Relaxed crystal structures

Au3Zn (Cmce), relaxed in PBE:
{"group": "Cmce", "cell": {"a": 16.888, "b": 5.665, "c": 5.723}, "sites": [["Au", "8d", 0.119, 0, 0], ["Au", "8e", 0.25, 0.2523, 0.25], ["Au", "8f", 0, 0.1805, 0.3175], ["Zn", "8d", 0.3638, 0, 0]]}

AuZn (Pm-3m), relaxed in PBE:
{"group": "Pm-3m", "cell": {"a": 3.186}, "sites": [["Au", "1a", 0, 0, 0], ["Zn", "1b", 0.5, 0.5, 0.5]]}

AuZn (P213), relaxed in PBE:
{"group": "P2_13", "cell": {"a": 5.087}, "sites": [["Au", "4a", 0.8488, 0.8488, 0.8488], ["Zn", "4a", 0.1539, 0.1539, 0.1539]]}

Au3Zn4 (I-43d), relaxed in PBE:
{"group": "I-43d", "cell": {"a": 7.833}, "sites": [["Au", "12a", 0.375, 0, 0.25], ["Zn", "16c", 0.083, 0.083, 0.083]]}

Li2Au3Zn2 (I213), relaxed in PBE:
{"group": "I2_13", "cell": {"a": 7.851}, "sites": [["Au", "12b", 0.3286, 0, 0.25], ["Zn", "8a", 0.0512, 0.0512, 0.0512], ["Li", "8a", 0.344, 0.344, 0.344]]}

Li4Au3 (I-43d), relaxed in PBE:
{"group": "I-43d", "cell": {"a": 7.761}, "sites": [["Au", "12a", 0.375, 0, 0.25], ["Li", "16c", 0.0791, 0.0791, 0.0791]]}

AuZn (P63/mmc), relaxed in PBE:
{"group": "P6_3/mmc", "cell": {"a": 3.914, "c": 5.632}, "sites": [["Zn", "2a", 0, 0, 0], ["Au", "2c", "1/3", "2/3", 0.25]]}

Au2BeZn2 (P-6m2), relaxed in PBE:
{"group": "P-6m2", "cell": {"a": 4.17, "c": 5.198}, "sites": [["Zn", "2g", 0, 0, 0.2527], ["Au", "1c", "1/3", "2/3", 0], ["Au", "1f", "2/3", "1/3", 0.5], ["Be", "1e", "2/3", "1/3", 0]]}

Au2ZnAl (P-3m1), relaxed in PBE:
{"group": "P-3m1", "cell": {"a": 3.879, "c": 5.754}, "sites": [["Al", "1a", 0, 0, 0], ["Zn", "1b", 0, 0, 0.5], ["Au", "2d", "1/3", "2/3", 0.2398]]}

Au2ZnAl (P4/mmm), relaxed in PBE:
{"group": "P4/mmm", "cell": {"a": 3.767, "c": 5.313}, "sites": [["Al", "1a", 0, 0, 0], ["Zn", "1d", 0.5, 0.5, 0.5], ["Au", "1c", 0.5, 0.5, 0], ["Au", "1b", 0, 0, 0.5]]}

Au3ZnAl3 (R3c), relaxed in PBE:
{"group": "R3c", "cell": {"a": 11.129, "c": 6.783}, "sites": [["Au", "18b", 0.8315, 0.0442, 0.4167], ["Al", "18b", 0.8858, 0.2781, 0.6121], ["Zn", "6a", 0, 0, 0.168]]}
